Relaxed point defects in NbNaSSe (P-6m2)

Each is one defect in a periodic cell, named by the atoms that it adds and removes. Nearby atoms may have rearranged, and its site needn't be the most stable one. Unless it was free, the lattice is the bulk crystal's, which may come from another functional.

One Nb vacancy (Na18Nb17S18Se18, charge +1), loosely relaxed in r2SCAN:
71
Lattice="10.4761 0 0 5.238 9.0725 0 0 0 14.4383" pbc="T T T"
Nb 1.748 1.008 -0.001
Nb 5.239 1.01 0.001
Nb 8.731 1.009 -0.001
Nb 3.494 4.034 -0.001
Nb 6.986 4.034 -0.001
Nb 5.241 7.057 -0.001
Nb 8.733 7.057 -0.001
S 3.486 2.02 1.539
S 6.983 2.019 1.538
S 10.474 2.013 1.533
S 5.235 5.039 1.54
S 8.725 5.036 1.536
S 12.223 5.035 1.536
S 6.979 8.062 1.536
S 10.477 8.062 1.54
S 13.969 8.059 1.535
Na 3.474 0.017 3.433
Na 7.025 0.023 3.447
Na 5.236 3.021 3.443
Na 3.491 6.044 3.443
Na 6.984 6.047 3.436
Na 10.482 6.022 3.431
Na 10.476 0.027 3.469
Na 8.756 3.01 3.471
Na 12.187 3 3.482
Se 8.748 7.068 5.512
Se 12.214 7.072 5.544
Se 1.772 0.98 5.56
Se 5.249 0.995 5.553
Se 8.74 1.01 5.572
Se 3.461 4.012 5.588
Se 7.011 4.02 5.584
Se 10.466 4.076 5.56
Se 5.243 7.081 5.58
Nb 3.503 1.925 7.219
Nb 6.972 1.94 7.223
Nb 5.229 5.031 7.218
Nb 8.771 5.12 7.219
Nb 12.152 5.096 7.216
Nb 7.073 8.059 7.216
Nb 10.467 8.057 7.218
Nb 13.897 8.085 7.214
Se 3.459 4.014 8.847
Se 1.769 0.98 8.873
Se 5.246 0.992 8.886
Se 8.736 1.009 8.87
Se 7.011 4.022 8.856
Se 10.466 4.076 8.877
Se 5.242 7.081 8.852
Se 8.748 7.069 8.923
Se 12.216 7.072 8.889
Na 3.47 0.019 11.005
Na 7.022 0.022 10.99
Na 10.476 0.026 10.968
Na 5.236 3.024 10.993
Na 8.755 3.008 10.963
Na 12.186 3.003 10.953
Na 6.983 6.047 10.999
Na 10.481 6.025 11.006
Na 13.965 6.047 10.994
S 3.49 2.018 12.9
S 6.981 2.017 12.901
S 10.473 2.014 12.903
S 5.236 5.036 12.896
S 8.726 5.034 12.899
S 12.223 5.031 12.897
S 6.98 8.059 12.9
S 10.476 8.064 12.897
S 13.971 8.06 12.898
Nb 10.478 4.034 14.437
Nb 12.226 7.056 14.435

One Nb vacancy (Na18Nb17S18Se18, charge -1), relaxed in r2SCAN:
71
Lattice="10.4761 0 0 5.238 9.0725 0 0 0 14.4383" pbc="T T T"
Nb 1.748 1.01 -0.001
Nb 5.24 1.015 -0.001
Nb 8.731 1.009 -0.001
Nb 3.495 4.034 -0.001
Nb 6.986 4.034 0
Nb 10.478 4.032 -0.001
Nb 5.241 7.058 -0.001
Nb 8.735 7.059 -0.001
Nb 12.229 7.056 -0.001
S 3.487 2.023 1.541
S 6.984 2.021 1.543
S 10.473 2.013 1.539
S 5.237 5.038 1.545
S 8.727 5.035 1.539
S 12.226 5.031 1.54
S 6.979 8.062 1.54
S 10.483 8.068 1.541
S 13.973 8.059 1.543
Na 3.478 0.021 3.465
Na 7.045 0.037 3.497
Na 10.48 0.031 3.533
Na 5.224 3.027 3.493
Na 8.765 3.013 3.535
Na 12.169 2.992 3.546
Na 3.485 6.03 3.492
Na 6.99 6.048 3.478
Na 10.49 6.031 3.461
Se 5.259 0.99 5.523
Se 8.754 7.072 5.489
Se 12.217 7.088 5.521
Se 1.789 0.963 5.557
Se 8.763 1.025 5.599
Se 3.431 3.996 5.6
Se 6.994 4.021 5.576
Se 10.462 4.104 5.556
Se 5.234 7.058 5.569
Nb 3.538 1.891 7.218
Nb 6.949 1.962 7.219
Nb 5.215 5.02 7.219
Nb 12.143 5.142 7.217
Nb 8.699 5.158 7.219
Nb 7.059 7.976 7.216
Nb 13.915 8.046 7.218
Nb 10.467 8.06 7.218
Se 8.763 1.021 8.839
Se 3.431 3.996 8.836
Se 1.787 0.965 8.873
Se 5.259 0.988 8.914
Se 6.994 4.021 8.862
Se 10.462 4.105 8.884
Se 5.235 7.058 8.865
Se 8.752 7.073 8.946
Se 12.217 7.086 8.913
Na 7.042 0.036 10.94
Na 10.482 0.029 10.904
Na 5.223 3.028 10.944
Na 8.765 3.008 10.898
Na 12.168 2.993 10.891
Na 3.484 6.033 10.944
Na 3.474 0.023 10.968
Na 6.989 6.047 10.958
Na 10.487 6.032 10.977
S 3.487 2.022 12.895
S 6.984 2.021 12.893
S 10.473 2.013 12.897
S 5.236 5.039 12.892
S 8.726 5.035 12.896
S 12.226 5.031 12.895
S 6.979 8.062 12.897
S 10.482 8.07 12.895
S 13.972 8.06 12.893

One Nb vacancy (Na18Nb17S18Se18, charge -5), relaxed in r2SCAN:
71
Lattice="10.4761 0 0 5.238 9.0725 0 0 0 14.4383" pbc="T T T"
Nb 5.306 1.045 0
Nb 5.25 6.99 -0.001
Nb 8.718 6.997 0.001
S 8.713 5.031 1.547
S 12.217 5.03 1.525
S 6.986 7.973 1.548
S 10.468 8.06 1.533
S 13.973 8.064 1.535
S 6.98 2.029 1.573
S 3.566 2.056 1.553
S 10.397 2.063 1.555
S 5.248 5.03 1.561
Na 0.052 0.03 3.262
Na 3.441 0.032 3.27
Na 1.75 2.96 3.263
Na 6.984 0.002 3.354
Na 5.24 3.025 3.388
Na 8.726 3.023 3.391
Na 3.499 6.041 3.353
Na 6.981 6.045 3.388
Na 10.467 6.039 3.353
Se 1.744 1.007 5.535
Se 5.238 1.004 5.53
Se 8.732 1.002 5.532
Se 3.487 4.031 5.534
Se 6.986 4.034 5.533
Se 10.489 4.032 5.537
Se 5.234 7.057 5.535
Se 8.737 7.063 5.541
Se 12.221 7.056 5.525
Nb 3.481 2.004 7.214
Nb 6.975 2.023 7.216
Nb 10.466 2.004 7.215
Nb 5.238 5.027 7.215
Nb 8.719 5.029 7.215
Nb 12.219 5.045 7.214
Nb 6.971 8.059 7.214
Nb 10.478 8.062 7.217
Nb 13.953 8.054 7.215
Se 1.744 1.007 8.893
Se 5.238 1.007 8.899
Se 8.729 1.005 8.897
Se 3.486 4.031 8.899
Se 6.986 4.035 8.899
Se 10.487 4.033 8.891
Se 5.235 7.062 8.898
Se 8.736 7.065 8.894
Se 12.22 7.058 8.906
Na 5.241 3.023 11.045
Na 8.726 3.021 11.045
Na 6.983 6.045 11.041
Na 6.984 0.005 11.078
Na 3.497 6.045 11.078
Na 10.466 6.043 11.078
Na 0.054 0.031 11.169
Na 3.441 0.033 11.162
Na 1.748 2.96 11.162
S 6.982 2.023 12.866
S 3.564 2.058 12.878
S 10.4 2.061 12.882
S 5.251 5.028 12.866
S 8.716 5.028 12.884
S 12.217 5.031 12.9
S 6.988 7.97 12.876
S 10.467 8.061 12.904
S 13.974 8.065 12.897
Nb 8.673 1.05 14.434
Nb 6.981 4.025 14.435
Nb 3.559 4.069 14.431
Nb 10.417 4.053 14.431
Nb 12.226 7.056 14.435

One Nb vacancy (Na18Nb17S18Se18, charge -2, atomic moments summing to 0.8 μB), relaxed in r2SCAN:
71
Lattice="10.4761 0 0 5.238 9.0725 0 0 0 14.4383" pbc="T T T"
S 6.975 2.019 1.541
S 3.561 2.057 1.544
S 12.226 5.017 1.519
S 10.474 8.064 1.525
S 13.991 8.074 1.521
S 10.373 2.09 1.557
S 5.255 5.019 1.552
S 8.708 5.034 1.555
S 6.99 7.949 1.55
Na 0.054 0.035 3.319
Na 3.451 0.021 3.328
Na 1.745 2.969 3.336
Na 5.229 3.013 3.436
Na 8.715 3.023 3.448
Na 3.494 6.05 3.406
Na 10.476 6.042 3.408
Na 12.228 9.069 3.411
Na 6.98 6.045 3.45
Se 1.748 1.008 5.543
Se 5.235 1.002 5.542
Se 8.736 1.002 5.541
Se 3.486 4.034 5.541
Se 6.982 4.032 5.549
Se 10.484 4.034 5.542
Se 5.236 7.065 5.541
Se 8.736 7.063 5.542
Se 12.224 7.057 5.538
Nb 3.484 2.01 7.216
Nb 6.977 2.001 7.215
Nb 10.47 2.01 7.216
Nb 5.223 5.039 7.215
Nb 8.728 5.037 7.216
Nb 12.215 5.036 7.216
Nb 6.978 8.058 7.216
Nb 10.471 8.057 7.216
Nb 13.961 8.059 7.216
Se 1.748 1.008 8.889
Se 5.236 1.002 8.89
Se 8.735 1.002 8.89
Se 3.486 4.034 8.891
Se 6.982 4.032 8.881
Se 10.485 4.034 8.889
Se 5.236 7.065 8.89
Se 8.736 7.063 8.89
Se 12.224 7.057 8.893
Na 5.228 3.014 10.996
Na 8.711 3.028 10.978
Na 3.494 6.05 11.024
Na 6.98 6.049 10.983
Na 10.476 6.042 11.023
Na 12.228 9.069 11.02
Na 0.053 0.037 11.11
Na 3.449 0.022 11.104
Na 1.745 2.968 11.098
S 6.974 2.02 12.889
S 3.561 2.058 12.889
S 10.367 2.093 12.868
S 5.254 5.021 12.88
S 8.707 5.035 12.876
S 12.226 5.018 12.912
S 6.988 7.953 12.885
S 10.473 8.065 12.906
S 13.991 8.075 12.91
Nb 5.262 1.044 14.435
Nb 8.702 1.071 14.434
Nb 3.565 4.027 14.435
Nb 6.988 4.033 14.435
Nb 10.399 4.058 14.434
Nb 5.289 6.989 14.436
Nb 8.718 7 14.435
Nb 12.232 7.056 14.434

One Nb vacancy (Na18Nb17S18Se18, charge -4, atomic moments summing to 0.8 μB), relaxed in r2SCAN:
71
Lattice="10.4761 0 0 5.238 9.0725 0 0 0 14.4383" pbc="T T T"
S 10.398 2.067 1.548
S 8.711 5.03 1.549
S 12.218 5.028 1.526
S 6.991 7.967 1.545
S 10.466 8.063 1.53
S 13.973 8.064 1.534
S 6.983 2.022 1.559
S 3.565 2.056 1.552
S 5.248 5.033 1.557
Na 0.055 0.031 3.263
Na 3.441 0.03 3.274
Na 1.748 2.961 3.271
Na 6.984 0 3.361
Na 5.24 3.024 3.39
Na 8.727 3.021 3.394
Na 3.495 6.044 3.361
Na 6.982 6.047 3.395
Na 10.467 6.04 3.358
Se 1.746 1.008 5.54
Se 5.236 1.004 5.538
Se 8.735 1.002 5.537
Se 3.486 4.032 5.538
Se 6.985 4.033 5.544
Se 10.486 4.033 5.539
Se 5.235 7.062 5.538
Se 8.736 7.063 5.541
Se 12.223 7.057 5.535
Nb 3.483 2.008 7.215
Nb 6.977 2.005 7.216
Nb 10.468 2.008 7.215
Nb 5.227 5.036 7.215
Nb 8.727 5.035 7.215
Nb 12.215 5.035 7.216
Nb 6.976 8.057 7.215
Nb 10.471 8.058 7.215
Nb 13.959 8.057 7.215
Se 1.746 1.007 8.89
Se 5.236 1.004 8.893
Se 8.734 1.003 8.893
Se 3.487 4.032 8.893
Se 6.985 4.032 8.888
Se 10.485 4.033 8.89
Se 5.235 7.063 8.893
Se 8.736 7.063 8.891
Se 12.223 7.057 8.896
Na 5.239 3.024 11.043
Na 8.728 3.022 11.039
Na 6.983 6.047 11.036
Na 6.984 0.002 11.07
Na 3.494 6.046 11.071
Na 10.467 6.043 11.072
Na 0.056 0.032 11.168
Na 3.44 0.032 11.159
Na 1.747 2.962 11.156
S 6.984 2.022 12.874
S 3.563 2.059 12.88
S 10.399 2.068 12.885
S 5.247 5.034 12.874
S 8.713 5.028 12.882
S 12.218 5.028 12.903
S 6.99 7.968 12.884
S 10.466 8.064 12.902
S 13.973 8.065 12.897
Nb 5.29 1.045 14.436
Nb 8.692 1.044 14.435
Nb 6.984 4.03 14.435
Nb 3.554 4.06 14.434
Nb 10.413 4.056 14.434
Nb 5.252 7.004 14.435
Nb 8.719 6.992 14.436
Nb 12.224 7.056 14.435

One Se vacancy (Na18Nb18S18Se17, charge -2), relaxed in r2SCAN:
71
Lattice="10.4761 0 0 5.238 9.0725 0 0 0 14.4383" pbc="T T T"
Nb 1.756 1.017 0.002
Nb 5.23 1.022 0.005
Nb 8.725 1.008 0.007
Nb 3.486 4.04 0.01
Nb 6.983 4.04 0.005
Nb 10.485 4.036 0.01
Nb 12.231 7.045 0.02
Nb 5.242 7.07 0.009
Nb 8.731 7.074 0.008
S 6.982 2.022 1.549
S 8.731 5.048 1.548
S 3.483 2.018 1.561
S 10.484 2.01 1.556
S 5.236 5.05 1.552
S 12.221 5.03 1.566
S 6.984 8.08 1.564
S 10.473 8.075 1.567
S 13.976 8.075 1.568
Na 0.047 0.019 3.549
Na 3.464 0.018 3.542
Na 6.982 0.023 3.508
Na 1.752 2.978 3.545
Na 5.234 3.03 3.465
Na 8.736 3.027 3.467
Na 6.984 6.047 3.461
Na 10.478 6.049 3.489
Na 13.962 6.057 3.491
Se 5.163 1.024 5.533
Se 8.805 1.014 5.525
Se 3.466 4.021 5.512
Se 6.989 4.024 5.513
Se 10.518 4.003 5.517
Se 5.266 7.088 5.527
Se 8.699 7.082 5.523
Se 12.214 7.07 5.547
Nb 3.352 2.034 7.204
Nb 6.983 2.01 7.191
Nb 10.613 1.993 7.195
Nb 5.236 5.027 7.194
Nb 8.728 5.024 7.187
Nb 12.224 5.027 7.207
Nb 6.983 8.079 7.237
Nb 10.428 8.063 7.203
Nb 13.982 8.06 7.202
Se 1.758 0.98 8.912
Se 5.208 1.037 8.861
Se 8.777 1.029 8.857
Se 3.503 4.027 8.883
Se 6.992 4.022 8.86
Se 10.476 4.005 8.868
Se 5.249 7.049 8.883
Se 8.72 7.038 8.882
Se 12.214 7.07 8.869
Na 6.985 0.012 10.93
Na 10.483 6.046 10.949
Na 13.958 6.05 10.949
Na 1.75 3.018 10.952
Na 5.24 3.024 10.957
Na 8.731 3.022 10.958
Na 6.983 6.039 10.962
Na 5.236 9.068 10.962
Na 8.748 9.066 10.96
S 3.492 2.021 12.89
S 6.983 2.014 12.889
S 10.475 2.014 12.899
S 5.233 5.042 12.892
S 8.735 5.043 12.897
S 12.222 5.038 12.897
S 6.986 8.065 12.896
S 10.489 8.062 12.904
S 13.962 8.061 12.9

One Se vacancy (Na18Nb18S18Se17, charge -1, atomic moments summing to 0.8 μB), relaxed in r2SCAN:
71
Lattice="10.4761 0 0 5.238 9.0725 0 0 0 14.4383" pbc="T T T"
Nb 1.751 1.011 0.001
Nb 5.239 1.014 0.006
Nb 8.732 1.011 0.006
Nb 3.491 4.035 0.007
Nb 6.986 4.037 0.002
Nb 10.481 4.035 0.008
Nb 5.241 7.065 0.007
Nb 8.733 7.065 0.007
Nb 12.228 7.057 0.018
S 6.983 2.018 1.544
S 5.236 5.043 1.544
S 8.729 5.043 1.544
S 3.484 2.012 1.554
S 10.484 2.011 1.553
S 12.221 5.031 1.556
S 6.984 8.075 1.554
S 10.47 8.071 1.558
S 13.975 8.073 1.558
Na 0.043 0.02 3.549
Na 3.461 0.019 3.546
Na 6.981 0.016 3.507
Na 1.753 2.98 3.548
Na 5.237 3.029 3.469
Na 8.733 3.025 3.472
Na 6.983 6.047 3.466
Na 10.475 6.049 3.495
Na 13.964 6.057 3.491
Se 5.174 1.025 5.534
Se 8.791 1.011 5.525
Se 3.471 4.023 5.513
Se 6.989 4.031 5.516
Se 10.511 3.999 5.524
Se 5.262 7.094 5.524
Se 8.696 7.092 5.531
Se 12.215 7.067 5.549
Nb 3.388 2.041 7.217
Nb 6.981 2.013 7.193
Nb 10.591 1.971 7.193
Nb 5.237 5.035 7.194
Nb 8.726 5.026 7.194
Nb 12.222 5.022 7.205
Nb 6.965 8.088 7.24
Nb 10.436 8.066 7.203
Nb 13.978 8.064 7.201
Se 1.764 0.993 8.907
Se 5.221 1.03 8.867
Se 8.769 1.027 8.857
Se 3.506 4.034 8.884
Se 6.991 4.027 8.859
Se 10.476 4 8.865
Se 8.723 7.044 8.882
Se 5.245 7.052 8.884
Se 12.216 7.064 8.867
Na 6.987 0.009 10.93
Na 10.482 6.043 10.943
Na 13.96 6.053 10.948
Na 1.752 3.023 10.952
Na 5.242 3.025 10.955
Na 8.73 3.023 10.953
Na 6.983 6.041 10.957
Na 5.239 9.071 10.957
Na 8.745 9.068 10.956
S 3.493 2.017 12.899
S 6.984 2.015 12.896
S 10.475 2.017 12.901
S 5.234 5.042 12.898
S 8.733 5.042 12.899
S 12.221 5.043 12.905
S 6.985 8.063 12.901
S 10.484 8.062 12.906
S 13.963 8.065 12.905

One S vacancy (Na18Nb18S17Se18, charge -2), relaxed in r2SCAN:
71
Lattice="10.4761 0 0 5.238 9.0725 0 0 0 14.4383" pbc="T T T"
Nb 8.863 0.92 0.045
Nb 5.244 1.018 0.007
Nb 3.472 4.039 0.008
Nb 7.009 4.056 0.01
Nb 5.229 7.048 0.004
Nb 8.72 7.075 0.004
Nb 12.234 7.07 0
Nb 1.631 0.958 0.054
S 7.049 1.994 1.546
S 5.233 5.022 1.544
S 12.204 5.046 1.55
S 8.743 5.052 1.549
S 10.474 8.075 1.546
S 3.441 1.994 1.555
S 6.952 8.039 1.576
S 13.991 8.027 1.586
Na 10.473 0.073 3.321
Na 8.809 3.004 3.305
Na 12.138 2.999 3.296
Na 5.246 2.996 3.385
Na 3.495 6.024 3.429
Na 6.975 6.03 3.429
Na 10.476 6.052 3.423
Na 8.718 9.065 3.423
Na 12.233 9.068 3.421
Se 1.742 1.018 5.531
Se 5.241 1.009 5.539
Se 8.739 1.018 5.532
Se 3.487 4.022 5.528
Se 6.994 4.025 5.528
Se 10.479 4.028 5.532
Se 5.239 7.07 5.534
Se 8.733 7.058 5.544
Se 12.224 7.057 5.543
Nb 3.485 2.009 7.212
Nb 6.98 2.011 7.212
Nb 10.469 2.014 7.214
Nb 5.23 5.036 7.201
Nb 8.724 5.031 7.211
Nb 12.217 5.031 7.211
Nb 6.973 8.063 7.211
Nb 10.47 8.062 7.215
Nb 13.963 8.065 7.21
Se 1.748 1.013 8.891
Se 5.241 1.013 8.891
Se 8.733 1.014 8.892
Se 3.499 4.033 8.884
Se 6.981 4.036 8.884
Se 10.478 4.036 8.892
Se 5.24 7.063 8.881
Se 8.73 7.06 8.887
Se 12.226 7.06 8.887
Na 3.49 0.009 11.023
Na 6.987 0.013 11.022
Na 8.74 3.03 11.049
Na 12.213 3.027 11.048
Na 3.506 6.054 11.009
Na 6.965 6.061 11.015
Na 10.475 6.061 11.027
Na 10.474 0.046 11.05
Na 5.242 3.006 11.053
S 3.449 2.001 12.92
S 7.028 2.007 12.922
S 5.235 5.028 12.9
S 8.708 5.073 12.89
S 12.235 5.068 12.884
S 6.977 8.087 12.903
S 10.474 8.088 12.905
S 13.969 8.067 12.885
S 10.472 2.057 12.977
Nb 10.473 4.115 14.41

One S vacancy (Na18Nb18S17Se18, charge -1, atomic moments summing to 0.8 μB), relaxed in r2SCAN:
71
Lattice="10.4761 0 0 5.238 9.0725 0 0 0 14.4383" pbc="T T T"
Nb 1.704 1.019 0.031
Nb 5.236 1.008 0.011
Nb 3.487 4.028 0.015
Nb 7.004 4.028 0.016
Nb 5.234 7.075 0.012
Nb 8.728 7.066 0.006
Nb 12.225 7.056 0.006
S 5.242 5.038 1.543
S 8.753 5.03 1.546
S 3.462 2.012 1.562
S 7.017 1.996 1.553
S 12.221 5.035 1.556
S 6.968 8.078 1.556
S 10.472 8.065 1.55
S 13.974 8.05 1.57
Na 12.166 3.007 3.349
Na 3.49 0 3.446
Na 10.468 0.059 3.355
Na 5.243 3.015 3.424
Na 8.782 2.999 3.352
Na 3.5 6.038 3.444
Na 6.986 6.046 3.436
Na 10.481 6.052 3.445
Na 12.224 9.068 3.446
Se 1.741 1.017 5.532
Se 5.241 1.011 5.543
Se 8.739 1.017 5.535
Se 3.487 4.029 5.534
Se 6.993 4.032 5.533
Se 10.478 4.028 5.534
Se 5.242 7.07 5.534
Se 8.734 7.06 5.543
Se 12.226 7.059 5.544
Nb 3.482 2.011 7.21
Nb 6.981 2.013 7.211
Nb 10.47 2.013 7.215
Nb 5.231 5.036 7.204
Nb 8.724 5.033 7.21
Nb 12.214 5.032 7.21
Nb 6.977 8.064 7.21
Nb 10.471 8.06 7.214
Nb 13.964 8.064 7.211
Se 1.747 1.011 8.888
Se 5.24 1.014 8.885
Se 8.733 1.013 8.888
Se 3.494 4.033 8.881
Se 6.984 4.037 8.882
Se 10.477 4.036 8.888
Se 5.241 7.061 8.881
Se 8.731 7.059 8.885
Se 12.227 7.058 8.885
Na 3.494 0.006 10.998
Na 6.98 0.005 10.998
Na 10.473 0.032 11.025
Na 5.234 3.023 11.015
Na 8.737 3.023 11.023
Na 12.202 3.017 11.024
Na 3.506 6.043 10.99
Na 6.976 6.059 11.001
Na 10.476 6.053 11.002
S 3.467 2.008 12.91
S 6.986 2.014 12.902
S 5.242 5.039 12.916
S 8.716 5.053 12.894
S 12.238 5.051 12.885
S 13.961 8.05 12.885
S 6.983 8.091 12.908
S 10.47 8.072 12.908
S 10.459 2.03 12.979
Nb 8.753 0.943 14.436
Nb 10.505 4.078 14.425

One interstitial Nb atom (Na18Nb19S18Se18, charge +1), loosely relaxed in r2SCAN:
73
Lattice="10.4761 0 0 5.238 9.0725 0 0 0 14.4383" pbc="T T T"
S 3.447 1.989 1.445
S 6.937 1.991 1.528
S 10.402 2.021 1.456
S 5.193 5.011 1.527
S 8.713 5.03 1.533
S 12.191 5.093 1.454
S 6.952 7.998 1.457
S 10.505 8.012 1.454
S 13.879 8.012 1.457
Na 15.63 9.026 2.998
Na 11.905 3.278 3.194
Na 8.793 8.677 3.198
Na 13.927 6.023 3.419
Na 12.181 9.05 3.42
Na 5.065 2.926 3.476
Na 8.651 3.014 3.467
Na 6.936 5.986 3.465
Na 10.444 6.031 3.529
Se 2.653 1.537 4.594
Nb 0.826 0.468 5.577
Se 8.746 0.983 5.585
Se 6.992 4.038 5.635
Se 5.225 7.077 5.587
Se 12.232 7.062 5.586
Se 5.38 0.986 5.666
Se 10.482 3.987 5.662
Se 3.546 4.169 5.67
Se 8.689 7.088 5.663
Nb 3.421 1.976 7.178
Nb 7.022 2.022 7.335
Nb 8.731 5.041 7.311
Nb 5.264 5.069 7.337
Nb 12.218 5.069 7.283
Nb 10.501 8.043 7.281
Nb 13.941 8.044 7.307
Nb 10.398 2.041 7.484
Nb 6.964 7.979 7.487
Se 5.201 1.024 8.897
Se 3.488 3.993 8.9
Se 1.778 1.028 8.997
Se 8.681 0.969 9.042
Se 6.995 4.038 8.985
Se 10.507 4.126 9.02
Se 5.176 7.033 9.048
Se 8.828 7.038 9.018
Se 12.227 7.06 8.962
Na 0.009 0.006 11.016
Na 5.213 3.01 10.99
Na 8.726 3.025 11.011
Na 12.207 3.004 11.006
Na 6.983 6.044 11.011
Na 13.932 5.997 11.025
Na 8.704 9.071 11.005
Na 12.161 9.069 11.022
Na 10.476 6.05 11.076
S 13.95 8.055 12.838
S 3.459 1.998 12.856
S 6.943 2.018 12.879
S 10.433 2.005 12.865
S 5.218 5.004 12.879
S 8.683 5.014 12.884
S 12.197 4.999 12.851
S 6.953 8.033 12.864
S 10.428 8.065 12.851
Nb 12.196 7.043 14.337
Nb 1.711 0.989 14.385
Nb 5.205 1 14.394
Nb 8.678 0.992 14.388
Nb 3.467 4.01 14.394
Nb 6.954 4.016 14.434
Nb 10.439 4.032 14.393
Nb 5.198 7.021 14.388
Nb 8.71 7.026 14.392

One interstitial Nb atom (Na18Nb19S18Se18, charge +3), loosely relaxed in r2SCAN:
73
Lattice="10.4761 0 0 5.238 9.0725 0 0 0 14.4383" pbc="T T T"
Nb 1.769 1.01 -0.001
Nb 3.526 4.038 0.006
Nb 7.006 4.04 0.006
Nb 10.497 4.038 0.001
S 3.523 2.019 1.516
S 6.996 2.024 1.533
S 10.485 2.017 1.518
S 5.26 5.044 1.546
S 8.745 5.05 1.528
S 12.252 5.085 1.504
S 7.009 8.052 1.514
S 10.527 8.08 1.49
S 13.992 8.06 1.525
Na 12.235 3.164 3.235
Na 0.043 0.005 3.349
Na 10.491 6.155 3.287
Na 8.844 9.014 3.277
Na 7.008 0.013 3.376
Na 8.732 3.025 3.384
Na 3.519 6.052 3.434
Na 7.007 6.053 3.416
Na 5.209 3.007 3.451
Se 1.978 1.184 5.013
Se 10.472 4.285 5.289
Se 8.701 0.998 5.538
Se 12.203 7.069 5.536
Se 5.26 0.964 5.61
Se 3.453 4.041 5.636
Se 6.942 4.052 5.609
Se 5.286 7.084 5.634
Se 8.732 7.076 5.559
Nb 0.539 0.579 6.902
Nb 10.032 2.789 7.145
Nb 3.372 1.888 7.169
Nb 12.098 5.056 7.23
Nb 6.955 2.017 7.256
Nb 5.187 4.991 7.293
Nb 8.702 5.109 7.315
Nb 13.874 7.928 7.261
Nb 10.464 7.991 7.257
Nb 7.159 7.629 7.476
Se 8.844 0.978 8.782
Se 3.388 3.921 8.829
Se 5.216 0.982 8.858
Se 1.853 0.824 9.016
Se 6.941 3.995 8.963
Se 5.149 6.909 9.017
Se 12.212 7.034 8.957
Se 10.511 4.147 9.131
Se 8.921 6.967 9.132
Na 7.018 0.019 11.007
Na 5.215 3.016 11.037
Na 1.767 2.966 11.075
Na 8.736 3.004 11.054
Na 3.474 5.979 11.076
Na 6.994 6.031 11.072
Na 5.248 9.035 11.057
Na 8.797 9.052 11.111
Na 10.552 6.06 11.211
S 3.51 2.021 12.911
S 7.002 2.023 12.903
S 10.49 2.012 12.911
S 5.258 5.032 12.915
S 8.743 5.031 12.917
S 12.257 5.014 12.92
S 7.005 8.062 12.906
S 10.515 8.089 12.908
S 13.995 8.068 12.895
Nb 5.266 1.03 14.429
Nb 8.753 1.014 14.434
Nb 5.266 7.057 14.433
Nb 8.761 7.063 14.427
Nb 12.266 7.068 14.415

One interstitial Nb atom (Na18Nb19S18Se18, charge -1), loosely relaxed in r2SCAN:
73
Lattice="10.4761 0 0 5.238 9.0725 0 0 0 14.4383" pbc="T T T"
Nb 0.518 0.398 0.014
Nb 8.497 1.268 0.028
Nb 6.979 3.999 0.025
Nb 10.483 4.09 0.021
Nb 5.372 6.8 0.02
Nb 8.885 6.989 0.03
Nb 12.348 7.037 0.041
Nb 5.403 0.874 0.182
S 12.284 5.007 1.541
S 14.135 8.117 1.509
S 10.305 2.126 1.648
S 5.257 4.932 1.599
S 8.764 5.029 1.58
S 7.087 7.939 1.576
S 10.645 7.938 1.649
S 3.631 2.087 1.666
S 6.946 2.104 1.723
Na 1.746 3.006 3.42
Na 3.519 6.092 3.411
Na 8.811 9.062 3.414
Na 0.094 0.034 3.457
Na 7.097 0.005 3.452
Na 6.993 6.02 3.476
Na 10.52 5.986 3.493
Na 5.238 3.052 3.583
Na 8.704 3.07 3.557
Se 1.781 1.037 5.549
Se 5.268 1.021 5.548
Se 3.49 4.07 5.548
Se 5.253 7.089 5.545
Se 8.75 7.097 5.533
Se 12.253 7.084 5.546
Se 8.766 1.025 5.556
Se 6.991 4.065 5.56
Se 10.5 4.051 5.552
Nb 3.512 2.04 7.217
Nb 7.006 2.027 7.212
Nb 10.493 2.031 7.221
Nb 5.231 5.073 7.213
Nb 8.736 5.083 7.196
Nb 12.226 5.07 7.216
Nb 6.996 8.087 7.215
Nb 10.495 8.076 7.212
Nb 13.982 8.083 7.226
Se 1.781 1.035 8.884
Se 5.278 1.02 8.872
Se 8.76 1.033 8.895
Se 3.491 4.074 8.873
Se 7.009 4.074 8.851
Se 10.455 4.085 8.86
Se 5.257 7.085 8.897
Se 8.753 7.093 8.882
Se 12.244 7.083 8.899
Na 5.296 3.082 10.806
Na 11.965 3.118 10.892
Na 7.022 6.028 10.938
Na 0.102 0.034 11.004
Na 3.61 0.073 10.992
Na 8.597 3.049 10.953
Na 3.512 6.049 11.047
Na 10.483 6.085 11.006
Na 12.326 9.07 11.037
S 3.394 2.375 12.405
S 10.222 2.133 12.828
S 5.302 4.961 12.843
S 6.804 2.037 12.873
S 8.764 5.03 12.91
S 12.234 5.076 12.934
S 7.152 7.913 12.856
S 10.618 8.041 12.935
S 14.116 8.12 12.957
Nb 2.795 0.931 14.165
Nb 3.55 4.014 14.399
